Relaxed structures from a DFT study of interstitial Si in SiO2 (P3221)

They can include metastable forms, forms that only their symmetry keeps from distorting, and reference structures, such as a clean host or a free molecule. Many lattices were held, and may come from another functional. Learned potentials proposed many of the starting structures, and made any amorphous part.

A supercell with the defect (48 O and 25 Si atoms, charge +4), relaxed in r2SCAN:
73
Lattice="0 -8.5203 -5.416 0 8.5203 -5.416 9.8384 0 -5.416" pbc="T T T"
Si 8.544 1.854 -14.337
O 7.907 0.495 -13.784
O 6.112 -1.212 -13.151
O 8.826 2.889 -13.143
Si 9.702 -4.131 -12.739
Si 9.697 4.132 -12.626
Si 7.053 -0.049 -12.527
O 8.762 -3.102 -11.961
O 8.804 5.373 -11.993
O 6.207 1.143 -11.863
O 3.348 -0.516 -11.474
O 8.045 -0.63 -11.4
O 5.862 3.672 -11.418
Si 8.595 6.448 -10.861
Si 8.61 -1.994 -10.795
Si 3.857 -1.893 -10.791
Si 6.312 2.27 -10.713
O 2.981 2.891 -10.185
O 7.655 -5.977 -10.063
O 7.791 2.548 -10.146
O 5.227 -1.594 -10.001
O 2.723 -2.387 -9.718
O 0.03 1.295 -9.747
O 7.561 6.175 -9.713
O 7.666 -2.567 -9.617
O 5.312 1.872 -9.506
Si 1.307 -2.133 -9.065
Si 8.805 2.042 -9.002
Si 3.826 2.147 -8.963
Si 6.255 -2.231 -8.944
Si 6.128 6.225 -8.914
O 0.493 -3.446 -8.67
O 3.14 0.751 -8.52
O 8.235 0.637 -8.408
O 5.615 -3.582 -8.332
O 5.75 4.779 -8.345
O 1.295 -1.029 -7.915
O 3.926 -5.577 -7.741
O 6.475 -1.23 -7.661
O 8.899 3.074 -7.748
O 3.796 3.163 -7.714
Si 2.307 0.085 -7.306
Si 7.258 0.107 -7.277
Si 4.927 -4.454 -7.221
Si 4.809 4.271 -7.109
O 1.483 1.167 -6.489
O 6.364 1.16 -6.515
O 3.972 5.507 -6.518
O 1.141 -4.498 -6.353
O 3.715 -3.495 -6.412
O 3.285 -0.774 -6.289
O 8.432 -0.463 -6.073
O 0.874 3.7 -6.053
O 5.712 3.657 -5.934
Si 0.093 -8.314 -5.468
Si 2.472 -4.368 -5.543
Si 3.732 -2.041 -5.484
Si 1.408 2.331 -5.372
Si 6.225 2.27 -5.33
O 0.264 7.093 -4.863
O 0.22 -1.676 -4.698
O 2.855 2.636 -4.733
O 2.492 -2.889 -4.61
O 5.038 -1.865 -4.645
O 5.23 1.649 -4.218
O 0.427 1.822 -4.199
Si 1.145 -2.405 -3.636
Si 3.775 1.95 -3.611
O 0.619 -3.815 -3.113
O 3.082 0.6 -3.066
O 1.737 -1.533 -2.468
Si 2.376 -0.174 -1.87
O 1.081 0.598 -1.214

A supercell with the defect (48 O and 25 Si atoms, charge +4), relaxed in HSE06:
73
Lattice="0 -8.5203 -5.416 0 8.5203 -5.416 9.8384 0 -5.416" pbc="T T T"
Si 8.541 1.863 -14.34
O 7.921 0.509 -13.77
O 6.124 -1.198 -13.167
O 8.841 2.9 -13.157
Si 9.712 -4.132 -12.737
Si 9.711 4.132 -12.626
Si 7.065 -0.049 -12.526
O 8.826 5.372 -11.987
O 8.777 -3.12 -11.939
O 6.221 1.132 -11.848
O 3.348 -0.523 -11.475
O 8.051 -0.649 -11.411
O 5.872 3.661 -11.427
Si 8.595 6.447 -10.864
Si 8.607 -2.006 -10.789
Si 3.85 -1.895 -10.788
Si 6.314 2.266 -10.711
O 2.976 2.897 -10.18
O 7.784 2.551 -10.135
O 7.631 -5.974 -10.046
O 5.206 -1.592 -9.98
O 0.009 1.304 -9.77
O 2.705 -2.391 -9.734
O 7.548 6.177 -9.734
O 7.647 -2.569 -9.626
O 5.305 1.88 -9.513
Si 1.303 -2.124 -9.066
Si 8.803 2.046 -9.002
Si 3.827 2.16 -8.963
Si 6.247 -2.225 -8.941
Si 6.127 6.233 -8.918
O 0.488 -3.427 -8.66
O 3.147 0.769 -8.509
O 8.232 0.649 -8.398
O 5.615 -3.571 -8.319
O 5.762 4.793 -8.334
O 1.31 -1.015 -7.928
O 8.912 3.079 -7.756
O 3.937 -5.573 -7.742
O 6.483 -1.226 -7.666
O 3.803 3.182 -7.726
Si 2.322 0.087 -7.306
Si 7.26 0.107 -7.275
Si 4.934 -4.455 -7.218
Si 4.818 4.277 -7.11
O 6.369 1.148 -6.501
O 1.504 1.156 -6.473
O 3.987 5.507 -6.508
O 1.158 -4.506 -6.368
O 3.725 -3.503 -6.402
O 3.295 -0.788 -6.304
O 8.434 -0.471 -6.081
O 0.877 3.685 -6.056
O 5.711 3.643 -5.944
Si 0.084 -8.318 -5.472
Si 2.476 -4.367 -5.547
Si 3.731 -2.046 -5.487
Si 1.406 2.323 -5.366
Si 6.214 2.263 -5.327
O 0.25 7.1 -4.853
O 0.204 -1.679 -4.678
O 2.839 2.644 -4.712
O 2.481 -2.885 -4.629
O 5.023 -1.868 -4.635
O 5.208 1.644 -4.23
O 0.413 1.811 -4.209
Si 1.149 -2.404 -3.636
Si 3.768 1.954 -3.605
O 0.639 -3.811 -3.104
O 3.077 0.612 -3.051
O 1.756 -1.531 -2.482
Si 2.378 -0.177 -1.866
O 1.08 0.581 -1.209

A supercell with the defect (48 O and 25 Si atoms, charge +4), relaxed in PBEsol:
73
Lattice="0 -8.5203 -5.416 0 8.5203 -5.416 9.8384 0 -5.416" pbc="T T T"
Si 8.55 1.844 -14.34
O 7.901 0.471 -13.81
O 6.106 -1.236 -13.124
O 8.81 2.87 -13.123
Si 9.69 -4.129 -12.744
Si 9.691 4.127 -12.63
Si 7.049 -0.048 -12.529
O 8.747 -3.077 -11.982
O 8.789 5.382 -12.02
O 6.187 1.158 -11.888
O 3.337 -0.495 -11.451
O 8.049 -0.594 -11.379
O 5.857 3.692 -11.406
Si 8.598 6.444 -10.861
Si 8.618 -1.978 -10.796
Si 3.862 -1.887 -10.791
Si 6.312 2.274 -10.717
O 7.806 2.557 -10.166
O 2.989 2.882 -10.194
O 7.686 -5.976 -10.092
O 5.248 -1.578 -10.014
O 2.747 -2.404 -9.698
O 0.064 1.297 -9.728
O 7.582 6.151 -9.693
O 7.691 -2.576 -9.604
O 5.327 1.856 -9.492
Si 1.315 -2.145 -9.063
Si 8.802 2.04 -9.001
Si 3.829 2.137 -8.961
Si 6.263 -2.239 -8.946
Si 6.134 6.213 -8.908
O 0.489 -3.469 -8.694
O 3.132 0.73 -8.54
O 5.612 -3.611 -8.367
O 8.225 0.621 -8.42
O 5.739 4.751 -8.365
O 1.279 -1.049 -7.893
O 3.888 -5.586 -7.717
O 3.779 3.142 -7.694
O 8.872 3.069 -7.733
O 6.462 -1.253 -7.638
Si 2.294 0.088 -7.308
Si 7.242 0.105 -7.275
Si 4.919 -4.459 -7.227
Si 4.799 4.266 -7.108
O 1.449 1.181 -6.511
O 6.329 1.162 -6.522
O 3.957 5.519 -6.537
O 3.707 -3.473 -6.432
O 1.127 -4.499 -6.344
O 3.286 -0.739 -6.268
O 8.422 -0.454 -6.06
O 0.874 3.724 -6.039
O 5.714 3.678 -5.917
Si 0.098 -8.306 -5.47
Si 2.475 -4.365 -5.549
Si 3.739 -2.025 -5.48
Si 1.407 2.337 -5.372
Si 6.229 2.277 -5.325
O 0.28 7.09 -4.875
O 2.874 2.636 -4.752
O 5.063 -1.842 -4.654
O 0.24 -1.653 -4.708
O 2.508 -2.888 -4.596
O 5.256 1.656 -4.18
O 0.442 1.817 -4.178
Si 1.141 -2.411 -3.632
Si 3.775 1.942 -3.607
O 0.611 -3.842 -3.14
O 3.083 0.57 -3.088
O 1.722 -1.557 -2.432
Si 2.368 -0.177 -1.868
O 1.068 0.626 -1.238

A supercell with the defect (48 O and 25 Si atoms, charge +4), relaxed in RPBE:
73
Lattice="0 -8.5203 -5.416 0 8.5203 -5.416 9.8384 0 -5.416" pbc="T T T"
Si 8.555 1.856 -14.345
O 7.906 0.471 -13.829
O 6.108 -1.24 -13.121
O 8.785 2.878 -13.111
Si 9.675 -4.14 -12.733
Si 9.686 4.133 -12.632
Si 7.056 -0.043 -12.537
O 8.726 -3.073 -11.989
O 8.779 5.396 -12.032
O 6.18 1.163 -11.902
O 8.071 -0.57 -11.384
O 3.327 -0.485 -11.434
O 5.85 3.703 -11.408
Si 8.608 6.452 -10.858
Si 8.627 -1.965 -10.799
Si 3.86 -1.889 -10.788
Si 6.308 2.276 -10.722
O 7.806 2.571 -10.171
O 2.984 2.867 -10.206
O 7.703 -5.96 -10.112
O 5.259 -1.573 -10.026
O 2.767 -2.429 -9.673
O 0.093 1.318 -9.716
O 7.613 6.131 -9.673
O 7.708 -2.564 -9.594
O 5.329 1.837 -9.492
Si 1.324 -2.166 -9.048
Si 8.793 2.033 -9
Si 3.823 2.122 -8.964
Si 6.264 -2.245 -8.948
Si 6.147 6.206 -8.911
O 0.497 -3.5 -8.691
O 3.121 0.711 -8.544
O 5.617 -3.636 -8.394
O 8.21 0.598 -8.442
O 5.738 4.741 -8.374
O 1.277 -1.084 -7.86
O 3.877 -5.6 -7.723
O 3.765 3.134 -7.694
O 8.847 3.053 -7.714
O 6.434 -1.261 -7.623
Si 2.282 0.082 -7.298
Si 7.226 0.102 -7.281
Si 4.91 -4.464 -7.241
Si 4.789 4.266 -7.112
O 3.934 5.523 -6.55
O 3.691 -3.46 -6.455
O 1.409 1.179 -6.524
O 6.311 1.176 -6.544
O 1.105 -4.509 -6.315
O 3.296 -0.707 -6.24
O 8.42 -0.439 -6.048
O 0.877 3.737 -6.038
O 5.71 3.697 -5.909
Si 0.111 -8.288 -5.465
Si 2.47 -4.364 -5.542
Si 3.752 -2.015 -5.481
Si 1.399 2.336 -5.375
Si 6.234 2.285 -5.332
O 0.301 7.094 -4.876
O 2.881 2.62 -4.769
O 5.097 -1.834 -4.678
O 0.261 -1.64 -4.72
O 2.533 -2.887 -4.572
O 5.271 1.643 -4.182
O 0.444 1.815 -4.165
Si 1.142 -2.409 -3.626
Si 3.78 1.922 -3.617
O 0.608 -3.853 -3.155
O 3.096 0.534 -3.105
O 1.685 -1.56 -2.399
Si 2.363 -0.175 -1.864
O 1.071 0.663 -1.244
